Relaxed point defects in ZnAlON (Pmn21)

Each is one defect in a periodic cell, named by the atoms that it adds and removes. Nearby atoms may have rearranged, and its site needn't be the most stable one. Unless it was free, the lattice is the bulk crystal's, which may come from another functional.

Zn in place of one N atom (Al16N15O16Zn17, charge -1), loosely relaxed in r2SCAN:
64
Lattice="-6.2796 5.4902 5.0966 -6.2796 5.4902 -5.0966 -6.2796 -5.4902 5.0966" pbc="T T T"
N -6.277 5.12 -3.228
Zn -6.277 3.287 -2.55
Al -7.883 5.804 -2.555
N -10.938 5.909 -0.818
N -7.858 5.781 -0.679
O -9.484 3.348 -0.486
O -6.277 3.328 -0.514
Zn -11.11 2.25 0.017
Zn -7.888 2.287 0.027
Zn -4.667 2.284 0.023
Al -9.479 5.086 -0.002
Al -6.276 5.057 0.005
Zn -11.001 7.683 -0.01
Zn -12.561 4.69 1.706
N -9.395 -0.39 1.84
N -3.159 -0.394 1.835
N -6.276 -0.214 1.86
N -9.489 5.208 1.877
N -6.277 5.153 1.869
O -14.24 1.998 2.021
O -10.882 2.005 2.029
O -7.889 2.278 2.026
O -4.666 2.278 2.021
O -14.188 7.778 2.042
O -10.926 7.779 2.038
Zn -6.276 -2.217 2.147
Al -7.892 0.523 2.432
Al -4.659 0.524 2.428
Al -10.953 0.318 2.544
Zn -15.572 3.345 2.526
Zn -9.538 3.346 2.525
Zn -9.312 -2.171 2.587
Zn -3.243 -2.172 2.589
Zn -6.277 3.308 2.558
Al -7.856 5.918 2.551
Al -14.145 6.107 2.663
Al -10.971 6.105 2.652
Zn -12.564 2.845 2.846
O -6.277 -2.257 4.117
N -7.89 0.416 4.284
N -10.972 0.291 4.419
N -17.277 5.848 4.416
N -7.835 5.847 4.414
N -14.165 5.918 4.502
N -10.95 5.914 4.493
O -9.351 -2.143 4.609
Al -6.272 -0.494 4.555
O -15.71 3.342 4.556
O -9.403 3.34 4.554
O -6.278 3.328 4.591
O -12.555 3.265 4.984
Al -12.557 5.1 5.046
Zn -7.726 -3.242 5.111
Al -9.352 -0.405 5.096
Zn -14.22 2.147 5.066
Zn -10.892 2.146 5.068
Zn -7.833 2.192 5.091
Al -15.723 5.069 5.089
Al -9.391 5.067 5.083
Al -6.277 5.068 5.089
N -9.341 -0.282 6.975
O -14.191 2.115 7.071
O -10.922 2.113 7.072
Al -10.977 0.427 7.649

Zn in place of one N atom (Al16N15O16Zn17, charge -3), loosely relaxed in r2SCAN:
64
Lattice="-6.2796 5.4902 5.0966 -6.2796 5.4902 -5.0966 -6.2796 -5.4902 5.0966" pbc="T T T"
N -6.278 5.021 -3.209
Al -7.884 5.737 -2.551
Zn -6.277 3.164 -2.534
N -10.95 5.907 -0.819
N -7.846 5.777 -0.688
O -6.277 3.314 -0.491
O -9.478 3.36 -0.497
Zn -7.911 2.271 0.037
Zn -4.643 2.274 0.041
Al -6.277 5.048 0.019
Al -9.47 5.093 0.012
Zn -10.986 7.686 -0.019
Al -12.555 10.558 0.013
Zn -11.147 2.327 0.064
N -6.277 -0.127 1.747
N -9.38 -0.425 1.837
N -3.174 -0.426 1.838
Zn -12.552 4.655 1.859
N -6.277 5.16 1.878
N -9.29 5.255 1.853
O -14.252 1.906 2.022
O -10.865 1.906 2.024
O -7.925 2.301 2.039
O -4.631 2.301 2.042
O -14.207 7.706 2.029
O -10.906 7.708 2.03
Zn -6.275 -2.083 2.145
Al -7.882 0.536 2.422
Al -4.673 0.535 2.424
Al -10.952 0.246 2.545
Zn -6.279 3.303 2.54
Zn -15.426 3.414 2.498
Zn -9.693 3.417 2.496
Zn -9.317 -2.209 2.587
Zn -3.235 -2.21 2.589
Al -14.24 5.956 2.566
Al -10.868 5.958 2.572
Al -7.786 5.966 2.577
Zn -12.559 2.761 2.827
O -6.278 -2.16 4.112
N -7.887 0.418 4.274
N -10.988 0.286 4.407
N -17.301 5.887 4.444
N -7.81 5.887 4.445
N -14.206 5.938 4.455
N -10.905 5.942 4.461
O -9.356 -2.129 4.598
O -6.278 3.334 4.586
O -15.711 3.355 4.556
O -9.403 3.356 4.555
Al -6.281 -0.458 4.761
Al -12.555 5.13 4.922
O -12.555 3.284 4.984
Al -9.365 -0.397 5.108
Zn -14.205 2.156 5.062
Zn -10.906 2.155 5.062
Zn -7.848 2.197 5.076
Al -15.732 5.086 5.083
Al -9.38 5.087 5.084
Zn -7.687 -3.163 5.161
N -9.541 -0.238 6.95
O -14.126 2.161 7.081
O -10.986 2.16 7.081
Al -11.046 0.475 7.673

Zn in place of one N atom (Al16N15O16Zn17, charge +2, atomic moments summing to 0.6 μB), loosely relaxed in r2SCAN:
64
Lattice="-6.2796 5.4902 5.0966 -6.2796 5.4902 -5.0966 -6.2796 -5.4902 5.0966" pbc="T T T"
N -6.275 5.134 -3.244
Zn -6.277 3.314 -2.558
Al -7.837 5.866 -2.56
Zn -9.439 3.333 -2.527
N -10.92 5.902 -0.788
N -7.848 5.81 -0.686
O -9.461 3.331 -0.51
O -6.276 3.328 -0.534
Zn -11.008 2.192 0.015
Zn -7.859 2.263 -0.029
Zn -4.695 2.258 -0.036
Al -9.434 5.067 -0.02
Al -6.276 5.058 -0.006
Zn -11.017 7.69 0.003
Zn -12.579 4.65 1.403
N -9.445 -0.366 1.828
N -3.108 -0.363 1.825
N -9.453 5.169 1.86
N -6.276 5.16 1.86
O -7.869 2.25 1.98
O -4.685 2.252 1.974
O -14.143 7.708 2.047
O -10.975 7.703 2.045
N -6.276 -0.302 2.062
O -14.154 2.109 2.058
O -10.959 2.109 2.061
Al -7.994 0.549 2.445
Al -4.558 0.553 2.444
Al -10.994 0.375 2.539
Zn -15.645 3.323 2.537
Zn -9.466 3.323 2.538
Zn -6.276 3.317 2.542
Al -7.842 5.91 2.545
Zn -9.399 -2.163 2.568
Al -14.229 6.043 2.641
Al -10.894 6.032 2.633
Zn -12.553 2.949 2.941
Al -6.272 -0.383 4.063
N -7.906 0.408 4.312
N -10.983 0.321 4.413
N -17.272 5.852 4.407
N -7.839 5.851 4.405
N -10.998 5.849 4.471
N -14.117 5.855 4.476
O -9.373 -2.159 4.586
O -15.714 3.326 4.564
O -9.398 3.325 4.564
O -6.276 3.324 4.569
O -6.277 -2.002 4.814
O -12.557 3.286 4.941
Zn -7.827 -3.3 5.109
Al -9.397 -0.423 5.076
Zn -14.256 2.133 5.099
Zn -10.856 2.134 5.103
Zn -7.813 2.199 5.099
Al -15.727 5.052 5.077
Al -9.385 5.052 5.074
Al -6.276 5.063 5.082
Al -12.557 5.093 5.159
N -9.38 -0.32 6.957
O -14.176 2.153 7.139
O -10.939 2.154 7.141
Zn -12.558 3.183 7.199
Al -10.993 0.42 7.644

Zn in place of one N atom (Al16N15O16Zn17, charge +4, atomic moments summing to 0.6 μB), loosely relaxed in r2SCAN:
64
Lattice="-6.2796 5.4902 5.0966 -6.2796 5.4902 -5.0966 -6.2796 -5.4902 5.0966" pbc="T T T"
N -6.256 5.191 -3.261
Zn -6.27 3.373 -2.557
Al -7.802 5.959 -2.585
Zn -9.4 3.398 -2.536
N -10.895 5.906 -0.768
N -7.832 5.858 -0.714
O -9.436 3.336 -0.527
O -6.277 3.343 -0.544
Zn -10.989 2.207 -0.008
Zn -4.728 2.244 -0.044
Zn -7.843 2.3 0.044
Al -9.401 5.076 -0.039
Al -6.276 5.078 -0.033
Zn -11.013 7.69 0.002
Zn -13.579 4.315 1.226
N -3.069 -0.295 1.815
N -9.405 5.145 1.838
N -6.236 5.149 1.833
N -9.429 -0.351 1.885
O -10.949 2.187 2.037
O -7.834 2.207 2.045
O -4.698 2.236 1.962
O -14.072 2.291 2.014
O -14.107 7.713 2.044
O -11.031 7.651 2.036
N -6.245 -0.341 2.082
Zn -6.256 -2.333 2.201
Zn -9.426 -2.184 2.531
Al -10.984 0.43 2.525
Al -7.938 0.501 2.507
Al -4.551 0.546 2.46
Al -7.801 5.89 2.509
Zn -15.757 3.282 2.628
Zn -9.39 3.321 2.55
Zn -6.269 3.323 2.554
Al -10.749 6.039 2.655
Al -14.38 6.169 2.782
Zn -12.424 2.959 2.949
Al -6.19 -0.428 4.122
N -7.84 0.334 4.423
N -10.997 0.375 4.395
N -7.825 5.792 4.364
N -17.234 5.852 4.398
N -10.991 5.821 4.452
N -14.112 5.877 4.541
O -9.403 -2.165 4.57
O -15.703 3.338 4.605
O -9.381 3.302 4.573
O -6.258 3.32 4.574
O -6.323 -2.081 4.768
O -12.547 3.33 4.828
Zn -7.89 -3.38 4.95
Al -9.464 -0.417 5.006
Zn -14.221 2.157 5.112
Zn -10.854 2.16 5.135
Zn -7.791 2.196 5.095
Al -9.365 5.026 5.073
Al -15.72 5.057 5.136
Al -6.252 5.059 5.071
Al -12.545 5.103 5.193
N -9.294 -0.375 6.929
O -14.159 2.153 7.145
O -10.892 2.156 7.148
Al -10.992 0.42 7.64

Zn in place of one N atom (Al16N15O16Zn17, charge -2, atomic moments summing to 0.5 μB), loosely relaxed in r2SCAN:
64
Lattice="-6.2796 5.4902 5.0966 -6.2796 5.4902 -5.0966 -6.2796 -5.4902 5.0966" pbc="T T T"
N -6.277 5.075 -3.214
Al -7.885 5.778 -2.555
Zn -6.278 3.222 -2.548
N -10.945 5.902 -0.817
N -7.851 5.783 -0.687
O -6.277 3.322 -0.507
O -9.479 3.353 -0.488
Zn -11.129 2.292 0.041
Zn -7.895 2.274 0.028
Zn -4.659 2.275 0.028
Al -9.469 5.089 0.004
Al -6.277 5.053 0.01
Zn -10.994 7.681 -0.016
Al -12.556 10.557 0.008
N -9.387 -0.407 1.838
N -3.167 -0.409 1.837
N -6.277 -0.174 1.78
Zn -12.553 4.7 1.818
N -9.365 5.224 1.865
N -6.277 5.156 1.872
O -14.253 1.964 2.026
O -10.863 1.965 2.029
O -7.899 2.281 2.031
O -4.656 2.281 2.031
O -14.204 7.742 2.032
O -10.91 7.744 2.032
Zn -6.277 -2.141 2.151
Al -7.879 0.52 2.427
Al -4.674 0.52 2.426
Al -10.949 0.288 2.543
Zn -6.278 3.305 2.548
Zn -15.531 3.371 2.512
Zn -9.583 3.372 2.51
Zn -9.314 -2.188 2.59
Zn -3.24 -2.189 2.592
Al -7.813 5.943 2.566
Al -14.212 6.029 2.606
Al -10.898 6.032 2.606
Zn -12.558 2.807 2.825
O -6.28 -2.201 4.124
N -7.888 0.411 4.281
N -10.982 0.292 4.41
N -17.294 5.872 4.433
N -7.819 5.87 4.432
N -14.194 5.926 4.471
N -10.919 5.927 4.472
O -9.355 -2.137 4.607
O -15.711 3.347 4.555
O -9.403 3.347 4.554
O -6.278 3.331 4.59
Al -6.277 -0.474 4.691
O -12.555 3.271 4.974
Al -12.556 5.115 4.962
Zn -7.707 -3.201 5.135
Al -9.366 -0.401 5.101
Zn -14.211 2.152 5.067
Zn -10.901 2.151 5.067
Zn -7.84 2.191 5.081
Al -15.732 5.077 5.085
Al -9.381 5.076 5.085
N -9.467 -0.267 6.963
O -14.155 2.14 7.079
O -10.959 2.139 7.079
Al -11.02 0.452 7.663

Al in place of one O atom (Al17N16O15Zn16, charge +1), loosely relaxed in r2SCAN:
64
Lattice="-6.2796 5.4902 5.0966 -6.2796 5.4902 -5.0966 -6.2796 -5.4902 5.0966" pbc="T T T"
N -6.239 5.147 -3.206
Zn -6.221 3.328 -2.564
Al -7.834 5.9 -2.59
Zn -9.398 3.329 -2.507
N -10.948 5.862 -0.692
N -7.788 5.887 -0.699
O -9.38 3.345 -0.481
O -6.321 3.31 -0.522
Zn -4.846 2.095 -0.186
Zn -7.865 2.177 0.017
Zn -11.011 2.297 0.025
Al -12.513 5.075 -0.028
Al -9.364 5.116 -0.015
Al -6.258 5.059 0.023
Zn -10.973 7.679 0.002
Al -12.575 10.55 0.019
Al -9.59 -0.227 0.267
O -14.077 2.011 1.69
N -9.391 5.131 1.846
N -12.513 5.155 1.838
N -3.145 -0.35 1.866
N -6.307 -0.337 1.91
O -4.816 2.111 1.925
N -6.228 5.127 1.889
O -7.855 2.171 2.036
O -14.095 7.723 2.049
N -9.436 -0.25 2.064
O -11.054 2.225 2.095
O -10.961 7.644 2.091
Zn -9.377 -2.189 2.424
Zn -6.199 -2.244 2.425
Al -4.712 0.414 2.539
Zn -12.676 3.262 2.549
Al -10.947 5.88 2.521
Al -7.827 5.888 2.507
Al -14.017 6.028 2.453
Al -7.828 0.467 2.633
Zn -9.433 3.302 2.554
Zn -6.282 3.296 2.562
Al -11.032 0.5 2.666
Al -14.747 3.987 3.614
N -14.187 5.708 4.407
N -11.024 5.72 4.394
N -7.865 5.736 4.364
O -6.256 -2.122 4.503
N -10.97 0.381 4.52
N -7.822 0.378 4.496
N -17.32 5.93 4.488
O -9.443 3.277 4.593
O -6.258 3.32 4.596
O -9.457 -2.177 4.665
Zn -7.74 -3.359 4.784
O -15.851 3.531 4.883
Zn -13.533 2.245 4.975
Al -9.399 -0.387 5.093
Zn -7.848 2.248 5.086
Al -9.42 5.013 5.091
Zn -11.106 2.31 5.184
Al -12.534 4.937 5.165
Zn -9.449 -2.488 6.738
N -9.327 -0.474 7.104
O -10.849 2.108 7.245
O -14.111 2.157 7.161
Al -10.962 0.396 7.715

Al in place of one O atom (Al17N16O15Zn16, charge +3), loosely relaxed in r2SCAN:
64
Lattice="-6.2796 5.4902 5.0966 -6.2796 5.4902 -5.0966 -6.2796 -5.4902 5.0966" pbc="T T T"
N -6.28 5.114 -3.224
Zn -6.281 3.247 -2.8
Al -7.847 5.859 -2.546
Zn -8.115 2.173 -0.683
Zn -4.446 2.172 -0.682
N -7.823 5.739 -0.679
N -10.994 5.807 -0.653
O -9.552 3.334 -0.618
O -6.281 3.027 -0.282
Zn -11.042 2.148 -0.002
Al -6.28 4.935 0.028
Al -9.415 5.031 -0.004
Zn -10.929 7.641 -0.007
Al -12.56 10.565 0.006
Al -6.282 1.584 0.942
N -9.427 -0.371 1.84
N -3.135 -0.371 1.84
N -6.281 -0.274 1.755
N -12.56 4.996 1.871
N -9.406 5.071 1.866
N -6.281 5.095 1.883
O -14.151 2.115 2.036
O -10.971 2.115 2.034
O -7.689 2.074 1.997
O -4.874 2.074 1.997
O -14.152 7.581 2.138
O -10.97 7.581 2.139
Zn -9.309 -2.219 2.374
Zn -3.254 -2.22 2.372
Zn -6.282 -2.236 2.503
Zn -9.375 3.214 2.477
Al -14.119 5.774 2.495
Al -11.001 5.775 2.494
Al -7.848 5.894 2.512
Al -7.911 0.349 2.6
Al -4.652 0.349 2.6
Al -10.994 0.37 2.551
Zn -12.561 3.161 2.645
Zn -6.283 3.417 2.798
N -11.018 0.252 4.419
N -7.847 0.317 4.444
N -17.259 5.803 4.391
N -14.067 5.754 4.42
N -11.053 5.753 4.42
N -7.861 5.803 4.392
O -9.29 -2.155 4.479
O -6.281 -2.197 4.5
O -15.647 3.253 4.557
O -9.475 3.254 4.558
O -6.281 3.276 4.736
Zn -13.945 2.175 4.956
Zn -11.182 2.18 4.956
Al -12.56 4.755 4.964
Zn -7.799 -3.341 5.094
Al -9.426 -0.458 5.093
Al -6.281 -0.494 5.09
Zn -7.915 2.152 5.091
Al -15.706 5.007 5.069
Al -9.414 5.008 5.07
N -9.435 -0.418 6.963
O -14.087 2.127 7.023
O -11.036 2.127 7.023
Zn -9.468 -2.276 7.572
Al -10.993 0.404 7.609

Al in place of one O atom (Al17N16O15Zn16, charge +5), loosely relaxed in r2SCAN:
64
Lattice="-6.2796 5.4902 5.0966 -6.2796 5.4902 -5.0966 -6.2796 -5.4902 5.0966" pbc="T T T"
N -6.29 5.271 -3.188
Zn -9.4 3.402 -2.557
Zn -6.274 3.405 -2.617
Al -7.842 6.011 -2.466
N -10.957 5.862 -0.678
O -6.337 3.333 -0.576
N -7.835 5.818 -0.618
O -9.411 3.302 -0.549
Zn -4.866 2.161 -0.291
Zn -10.921 2.168 -0.062
Zn -7.877 2.271 0.016
Al -9.424 5.018 0
Al -6.269 5.049 0.043
Zn -11.024 7.687 -0.01
Al -12.551 10.576 0.048
N -12.544 5.181 1.843
N -6.292 -0.412 1.899
N -3.111 -0.235 1.889
O -4.912 2.07 1.883
N -9.391 5.127 1.863
N -6.233 5.111 1.901
N -9.425 -0.336 2.016
O -7.844 2.119 1.985
O -10.908 2.165 2.032
Zn -12.383 3.294 2.02
O -14.132 7.773 2.008
O -10.995 7.669 2.065
Al -14.039 6.094 2.409
Zn -9.456 -2.196 2.541
Zn -6.185 -2.249 2.512
O -14.159 2.445 2.477
Al -10.945 5.902 2.508
Al -7.845 0.428 2.608
Al -4.709 0.421 2.562
Al -11 0.468 2.624
Zn -9.366 3.297 2.557
Zn -6.305 3.282 2.569
Al -7.814 5.82 2.578
Al -14.695 3.951 3.354
N -14.139 5.574 4.311
N -10.99 5.773 4.382
N -7.842 5.796 4.439
N -10.97 0.332 4.493
N -7.829 0.4 4.469
N -17.243 5.815 4.461
O -6.237 -2.147 4.648
O -9.437 3.345 4.6
O -6.238 3.352 4.607
Zn -7.754 -3.318 4.681
O -9.412 -2.197 4.671
O -15.605 3.36 4.748
Al -9.366 -0.406 5.077
Al -6.248 -0.369 5.051
Zn -7.806 2.277 5.051
Al -9.405 5.078 5.131
Zn -10.705 2.07 5.219
Al -12.531 5.332 5.207
Al -15.782 5.121 5.308
Zn -14.393 1.938 5.402
Zn -9.624 -2.506 6.653
N -9.31 -0.507 7.064
O -10.901 2.118 7.174
O -14.113 2.15 7.303
Al -10.962 0.361 7.7

Al in place of one O atom (Al17N16O15Zn16, charge -1), loosely relaxed in r2SCAN:
64
Lattice="-6.2796 5.4902 5.0966 -6.2796 5.4902 -5.0966 -6.2796 -5.4902 5.0966" pbc="T T T"
N -6.228 5.129 -3.275
Al -7.811 5.937 -2.683
Zn -6.295 3.309 -2.565
Zn -9.323 3.317 -2.546
N -7.72 5.967 -0.778
N -10.928 5.84 -0.728
O -6.246 3.329 -0.523
O -9.309 3.424 -0.519
Zn -10.934 2.285 -0.104
Al -6.186 5.09 -0.05
Al -9.313 5.176 -0.053
Zn -4.752 2.084 0.027
Zn -7.815 2.228 -0.004
Zn -11.029 7.662 -0.034
N -9.352 -0.424 1.775
N -3.119 -0.357 1.839
N -6.249 -0.33 1.813
O -14.157 2.128 1.812
N -12.527 5.17 1.775
N -9.382 5.18 1.819
N -6.265 5.18 1.827
O -10.895 2.152 1.902
O -7.829 2.166 2.027
O -4.712 2.162 2.021
O -14.079 7.657 1.98
O -11.014 7.651 2.035
Zn -6.176 -2.263 2.389
Al -10.941 0.439 2.469
Al -7.807 0.424 2.512
Al -4.682 0.424 2.503
Zn -15.615 3.263 2.511
Zn -9.413 3.316 2.494
Zn -6.252 3.321 2.523
Al -14.088 5.921 2.498
Al -10.977 5.898 2.5
Zn -12.54 3.339 2.553
Al -7.844 5.917 2.572
Zn -9.697 -2.13 2.841
N -10.862 0.23 4.313
N -7.819 0.295 4.372
N -11.021 5.735 4.374
N -7.861 5.714 4.42
N -17.342 5.916 4.386
N -14.15 5.91 4.368
O -6.225 -2.15 4.49
O -9.386 3.257 4.537
O -6.31 3.291 4.549
O -16.015 3.459 4.464
Al -13.222 2.251 4.55
O -9.469 -2.216 4.746
Zn -7.795 -3.336 4.899
Al -15.779 5.168 4.944
Al -6.222 -0.442 5.019
Zn -7.841 2.145 5.045
Al -12.639 4.946 5.018
Al -9.365 -0.455 5.124
Zn -10.98 2.197 5.096
Al -9.431 4.983 5.069
Al -6.278 5.025 5.057
Zn -14.532 3.349 6.002
N -9.389 -0.336 6.975
O -10.816 2.162 7.256
Al -10.966 0.436 7.623
O -14.278 2.216 7.649

Al in place of one O atom (Al17N16O15Zn16, charge -3), loosely relaxed in r2SCAN:
64
Lattice="-6.2796 5.4902 5.0966 -6.2796 5.4902 -5.0966 -6.2796 -5.4902 5.0966" pbc="T T T"
N -6.28 5.124 -3.207
Al -7.869 5.91 -2.569
Zn -6.28 3.299 -2.482
N -7.92 5.659 -0.704
N -10.973 5.852 -0.687
O -9.503 3.326 -0.529
O -6.28 3.311 -0.453
Zn -11.014 2.119 -0.235
Al -9.476 5.014 0.019
Al -6.28 5.079 -0.018
Al -12.56 10.488 0.024
Zn -7.936 2.33 0.085
Zn -4.624 2.328 0.086
Zn -11.028 7.656 0.055
O -14.269 2.035 1.766
O -10.855 2.04 1.774
N -12.559 5.383 1.776
N -9.385 -0.34 1.869
N -3.176 -0.344 1.868
N -6.28 -0.153 1.919
N -9.46 5.128 1.89
N -6.28 5.13 1.854
Zn -12.563 3.272 1.967
O -4.658 2.25 2.103
O -7.9 2.25 2.103
O -14.148 7.722 2.067
O -10.973 7.722 2.068
Zn -9.383 -2.157 2.541
Zn -3.18 -2.161 2.542
Al -10.972 0.421 2.529
Al -7.87 0.494 2.559
Al -4.689 0.493 2.56
Zn -9.619 3.278 2.648
Zn -6.278 3.294 2.578
Al -7.859 5.847 2.567
Al -14.12 5.974 2.574
Al -10.998 5.974 2.574
Zn -15.493 3.278 2.653
Al -12.572 3.211 4.237
N -10.921 0.174 4.394
N -7.867 0.363 4.409
N -17.289 5.718 4.412
N -7.832 5.715 4.412
N -14.208 6.036 4.442
N -10.912 6.033 4.442
O -9.34 -2.161 4.567
O -15.846 3.328 4.638
O -9.283 3.325 4.636
O -6.282 3.276 4.607
Zn -7.83 -3.372 4.856
O -6.282 -2.147 4.892
Al -6.28 -0.36 5.044
Al -9.365 -0.473 5.116
Zn -10.872 2.047 5.142
Al -15.677 5.06 5.108
Al -9.443 5.058 5.108
Al -12.561 5.362 5.119
Zn -14.262 2.039 5.151
Zn -7.817 2.167 5.15
Zn -12.562 3.288 6.67
N -9.38 -0.362 6.987
O -14.182 2.105 7.334
O -10.941 2.106 7.331
Al -10.98 0.358 7.663

Al in place of one O atom (Al17N16O15Zn16, charge +2, atomic moments summing to 0.6 μB), loosely relaxed in r2SCAN:
64
Lattice="-6.2796 5.4902 5.0966 -6.2796 5.4902 -5.0966 -6.2796 -5.4902 5.0966" pbc="T T T"
N -6.298 5.26 -3.197
Zn -6.257 3.395 -2.611
Zn -9.402 3.362 -2.528
Al -7.884 6 -2.506
N -10.955 5.847 -0.693
O -6.342 3.328 -0.563
N -7.805 5.898 -0.642
O -9.387 3.344 -0.5
Zn -4.931 2.068 -0.253
Zn -10.96 2.224 -0.001
Zn -7.884 2.165 -0.012
Al -12.514 5.065 -0.02
Al -9.374 5.1 0.001
Al -6.262 5.06 0.016
Zn -10.929 7.693 -0.044
Al -12.562 10.578 0.035
N -12.516 5.18 1.842
N -6.312 -0.416 1.874
N -3.142 -0.295 1.874
O -4.99 2.046 1.894
N -9.377 5.147 1.869
N -6.225 5.122 1.897
N -9.436 -0.334 1.967
O -7.876 2.13 2.005
O -14.108 7.747 2.017
O -10.959 2.2 2.056
O -14.341 2.317 2.129
O -10.978 7.683 2.054
Zn -6.196 -2.26 2.541
Zn -9.383 -2.215 2.507
Al -4.747 0.382 2.536
Al -10.938 5.924 2.5
Al -14.02 6.066 2.465
Al -7.839 0.415 2.575
Al -10.998 0.476 2.616
Zn -9.372 3.314 2.553
Zn -6.364 3.297 2.588
Al -7.815 5.903 2.555
Zn -12.297 3.372 2.729
Al -14.558 3.803 3.305
N -14.153 5.688 4.348
N -7.81 0.366 4.446
N -11.017 5.709 4.372
N -7.854 5.82 4.432
N -10.96 0.368 4.487
N -17.265 5.846 4.475
O -6.259 -2.167 4.596
O -9.442 3.295 4.6
O -6.242 3.339 4.621
O -9.466 -2.182 4.662
O -15.614 3.372 4.657
Zn -7.782 -3.308 5.002
Al -9.374 -0.374 5.064
Zn -7.837 2.234 5.061
Al -12.554 4.957 5.119
Al -9.413 5.036 5.107
Zn -13.637 2.203 5.189
Zn -11.086 2.261 5.171
Al -15.767 5.107 5.235
Zn -9.82 -2.367 6.678
N -9.3 -0.486 7.068
O -10.863 2.109 7.226
O -14.099 2.16 7.197
Al -10.943 0.384 7.71

Al in place of one O atom (Al17N16O15Zn16, charge +4, atomic moments summing to 0.5 μB), loosely relaxed in r2SCAN:
64
Lattice="-6.2796 5.4902 5.0966 -6.2796 5.4902 -5.0966 -6.2796 -5.4902 5.0966" pbc="T T T"
N -6.281 5.117 -3.221
Zn -6.281 3.245 -2.838
Al -7.847 5.853 -2.555
Zn -8.089 2.161 -0.687
Zn -4.473 2.16 -0.686
N -7.825 5.706 -0.69
N -10.986 5.8 -0.655
O -9.541 3.309 -0.618
O -6.281 3.029 -0.243
Zn -11.034 2.141 -0.028
Al -6.281 4.925 0.036
Al -9.422 4.998 -0.007
Zn -10.948 7.631 0.001
Al -12.56 10.574 0.016
Al -6.281 1.683 1.034
N -9.425 -0.368 1.835
N -3.136 -0.368 1.835
N -6.281 -0.232 1.751
N -12.56 5.024 1.849
N -9.397 5.074 1.854
N -6.281 5.11 1.884
O -14.16 2.111 2.036
O -10.962 2.11 2.036
O -7.7 2.102 2.049
O -4.863 2.102 2.049
O -14.154 7.584 2.137
O -10.968 7.584 2.138
Zn -9.321 -2.206 2.397
Zn -3.241 -2.206 2.397
Zn -12.561 3.164 2.387
Zn -6.281 -2.21 2.488
Al -10.995 0.363 2.542
Zn -9.374 3.226 2.476
Al -14.133 5.777 2.476
Al -10.988 5.777 2.476
Al -7.848 5.895 2.521
Al -7.924 0.362 2.602
Al -4.639 0.362 2.602
Zn -6.281 3.47 2.851
N -11.016 0.215 4.406
N -7.855 0.31 4.442
N -14.096 5.736 4.389
N -11.025 5.735 4.389
N -17.263 5.798 4.393
N -7.858 5.797 4.393
O -9.3 -2.181 4.479
O -6.281 -2.196 4.494
O -15.665 3.252 4.555
O -9.457 3.251 4.555
O -6.281 3.278 4.771
Zn -14.171 2.055 5.034
Zn -10.951 2.054 5.034
Al -12.561 4.883 4.974
Zn -7.807 -3.35 5.069
Al -9.419 -0.493 5.089
Al -6.281 -0.485 5.065
Zn -7.893 2.141 5.097
Al -15.715 5.005 5.069
Al -9.407 5.004 5.069
N -9.445 -0.416 6.951
O -14.089 2.14 7.035
O -11.033 2.139 7.035
Zn -9.468 -2.264 7.573
Al -10.994 0.404 7.617

Al in place of one O atom (Al17N16O15Zn16, charge -2, atomic moments summing to 0.5 μB), loosely relaxed in r2SCAN:
64
Lattice="-6.2796 5.4902 5.0966 -6.2796 5.4902 -5.0966 -6.2796 -5.4902 5.0966" pbc="T T T"
N -6.28 5.14 -3.201
Al -7.871 5.928 -2.572
Zn -6.28 3.307 -2.5
N -10.976 5.838 -0.689
N -7.903 5.751 -0.692
O -9.45 3.333 -0.521
O -6.28 3.331 -0.47
Zn -10.992 2.14 -0.22
Al -9.454 5.032 0.015
Al -6.28 5.097 -0.013
Zn -11.054 7.646 0.046
Al -12.56 10.506 0.027
Zn -7.905 2.293 0.063
Zn -4.654 2.292 0.064
O -14.276 2.064 1.792
O -10.849 2.067 1.797
N -12.559 5.354 1.786
N -9.395 -0.346 1.867
N -3.167 -0.349 1.867
N -6.28 -0.222 1.91
N -9.448 5.133 1.885
N -6.28 5.143 1.857
Zn -12.563 3.28 1.968
O -7.868 2.215 2.078
O -4.693 2.214 2.078
O -14.141 7.71 2.064
O -10.98 7.71 2.065
Al -10.97 0.439 2.526
Zn -9.409 -2.157 2.556
Zn -3.153 -2.159 2.556
Al -7.87 0.466 2.559
Al -4.691 0.465 2.559
Zn -15.568 3.276 2.609
Zn -9.549 3.277 2.607
Zn -6.279 3.303 2.57
Al -7.858 5.855 2.575
Al -14.124 5.962 2.557
Al -10.995 5.963 2.557
Al -12.569 3.128 4.241
N -10.938 0.262 4.405
N -7.865 0.349 4.408
N -17.287 5.741 4.42
N -7.833 5.739 4.42
N -14.182 5.966 4.433
N -10.937 5.965 4.433
O -9.392 -2.156 4.575
O -15.881 3.327 4.604
O -9.247 3.326 4.604
O -6.282 3.292 4.601
Zn -7.85 -3.351 4.872
O -6.281 -2.16 4.89
Al -6.281 -0.378 5.048
Al -9.387 -0.457 5.112
Zn -7.791 2.157 5.142
Al -15.698 5.048 5.106
Al -9.423 5.048 5.106
Al -12.559 5.371 5.148
Zn -14.353 2.114 5.197
Zn -10.778 2.118 5.192
Zn -12.561 3.236 6.721
N -9.391 -0.357 6.982
O -14.197 2.116 7.344
O -10.924 2.115 7.341
Al -10.982 0.366 7.671
